Orthorhombic Zr4Ag3AuZn8 from first principles

Zr4Ag3AuZn8 was modelled from ZrAuZn2 (Cmcm; itself a constructed crystal) by replacing 75% of the Au by Ag in an ordered pattern.

The geometry is from r2SCAN (our DFT code, 500 eV cutoff) under symmetry constraints. Values from the hybrid HSE06 (our DFT code) and PBEsol (our DFT code) follow a separate relaxation.

Computing times, on virtual CPUs of a shared AMD EPYC server
Method | k-points | One run
r2SCAN (our DFT code) | 7×7×7 | 4.1 min on 2 CPUs
r2SCAN (VASP) | 7×7×7 | not given
PBEsol (our DFT code) | 7×7×7 | 4.5 min on 1 CPU
r2SCAN+rVV10+SOC (our DFT code) | 7×7×7 | 2.1 min on 8 CPUs
HSEsol (our DFT code) | 7×7×7 | 1.8 min on 16 CPUs
HSE06 (our DFT code) | 7×7×7 | 1.9 min on 16 CPUs
One run is the wall time to compute the 16-atom cell from scratch, at fixed geometry with those k-points, plus any analysis of its bands, orbitals and charges, which differs between methods.

HSE06 tends to make a metal's bands too wide and its moments too large, so a GGA is often nearer to measurement. The density of states is a broadened average over interpolated bands, and can be 20% or more from the value at the Fermi level itself.

The crystal is orthorhombic (Imm2). Its primitive cell in POSCAR format:
Zr4Ag3AuZn8
1.0
-6.3877 0 0
3.1938 -4.8534 4.3815
3.1938 4.8534 4.3815
Zn Zr Au Ag
8 4 1 3
Direct
0.6631 0.4664 0.2836
0.1659 0.966 0.784
0.8376 0.0344 0.2162
0.337 0.5338 0.7156
0.413 0.0344 0.2162
0.9124 0.5338 0.7156
0.0869 0.4664 0.2836
0.5841 0.966 0.784
0.875 0.7426 0.0074
0.375 0.2432 0.5068
0.6272 0.7606 0.4938
0.1228 0.2562 0.9894
0.875 0.1993 0.5507
0.375 0.7028 0.0472
0.6257 0.2978 0.9537
0.1243 0.7963 0.4522

Formation energy (eV/atom): r2SCAN gives −0.259, HSE06 gives −0.242, PBEsol gives −0.264
Volume per atom (Å³): r2SCAN gives 16.98, HSE06 gives 17.32, PBEsol gives 16.57
Density of states within 0.4 eV of E_F (states/eV per atom): r2SCAN gives 0.47, HSE06 gives 0.40, PBEsol gives 0.50

It has no band gap in r2SCAN. It has none in HSEsol or HSE06 either.

At 0 K, the machine-learned potential PET-OMAD-S finds no imaginary vibration in a supercell of 32 atoms.